Relaxed point defects in YGe (Cmcm)

Each is one defect in a periodic cell, named by the atoms that it adds and removes. Nearby atoms may have rearranged, and its site needn't be the most stable one. Unless it was free, the lattice is the bulk crystal's, which may come from another functional.

P in place of one Y atom (Ge24PY23), relaxed in r2SCAN:
48
Lattice="0 10.7286 0 -6.4285 5.3643 -7.9107 0 -21.4572 15.8213" pbc="T T T"
Y -4.401 9.172 -5.037
Ge -4.312 6.128 -4.933
Y -4.254 1.46 -2.939
Ge -4.236 4.415 -2.943
Y -4.318 -1.542 -0.999
Ge -2.116 0.763 -0.999
Ge -4.278 6.221 -0.995
Y -2.028 3.808 -0.896
Ge -2.176 -0.886 0.989
Y -4.316 1.431 0.989
P 0 2.713 0.989
Ge -4.248 4.375 0.989
Ge 0 4.973 0.989
Y -2.189 6.907 0.989
Y -2.028 3.808 2.874
Ge -4.278 -4.507 2.973
Y -4.318 -1.542 2.976
Y 0 -1.43 2.956
Ge -2.116 0.763 2.977
Ge 0 6.398 3.055
Y -4.254 -9.269 4.916
Ge -4.236 -6.313 4.921
Ge 0 -6.31 4.93
Y -2.174 -3.904 4.972
Ge -2.192 -0.949 4.968
Y 0 1.433 4.953
Ge -2.15 -9.872 6.915
Y -2.111 -6.906 6.912
Ge -4.312 -4.601 6.911
Ge 0 -4.488 6.914
Y 0 -1.532 6.932
Y -4.401 -12.285 7.015
Ge -2.18 -11.718 8.899
Y 0 -9.302 8.899
Y -4.24 -9.186 8.899
Ge -4.253 -6.25 8.899
Ge 0 -6.313 8.899
Y -2.112 -3.933 8.899
Y 0 -12.261 10.867
Ge -2.15 -9.872 10.883
Y -2.111 -6.906 10.887
Ge 0 -4.488 10.885
Y -2.174 -14.633 12.827
Ge -2.192 -11.677 12.831
Y 0 -9.295 12.846
Ge 0 -17.039 12.869
Ge 0 -15.059 14.744
Y 0 -12.158 14.843

P in place of one Ge atom (Ge23PY24), relaxed in r2SCAN:
48
Lattice="0 10.7286 0 -6.4285 5.3643 -7.9107 0 -21.4572 15.8213" pbc="T T T"
Y -4.363 9.253 -4.975
Ge -4.3 6.277 -4.932
Y -4.276 1.5 -2.945
Ge -4.273 4.469 -2.936
Y -4.266 -1.487 -0.982
Ge -2.129 0.912 -1.001
Y -2.065 3.888 -0.958
Ge -4.26 6.275 -0.973
Ge -2.126 -0.938 0.989
Y -4.257 1.483 0.989
Y 0 1.461 0.989
P 0 4.264 0.989
Ge -4.249 4.452 0.989
Y -2.064 6.812 0.989
Y -2.065 3.888 2.935
Ge -4.26 -4.453 2.951
Y -4.266 -1.487 2.96
Y 0 -1.477 2.997
Ge -2.129 0.912 2.979
Ge 0 6.352 3.081
Y -4.276 -9.229 4.922
Ge -4.273 -6.259 4.914
Ge 0 -6.262 4.982
Y -2.152 -3.864 4.966
Ge -2.156 -0.895 4.975
Y 0 1.49 4.99
Ge -2.168 -9.817 6.938
Y -2.162 -6.852 6.928
Ge -4.3 -4.452 6.909
Y -4.363 -12.205 6.953
Ge 0 -4.468 6.955
Y 0 -1.479 6.955
Ge -2.18 -11.641 8.899
Y -4.364 -9.281 8.899
Y 0 -9.245 8.899
Ge -4.302 -6.302 8.899
Ge 0 -6.27 8.899
Y -2.172 -3.881 8.899
Y 0 -12.207 10.844
Ge 0 -4.468 10.844
Ge -2.168 -9.817 10.861
Y -2.162 -6.852 10.871
Ge 0 -16.99 12.817
Y -2.152 -14.593 12.833
Ge -2.156 -11.624 12.824
Y 0 -9.239 12.809
Ge 0 -15.105 14.718
Y 0 -12.205 14.802
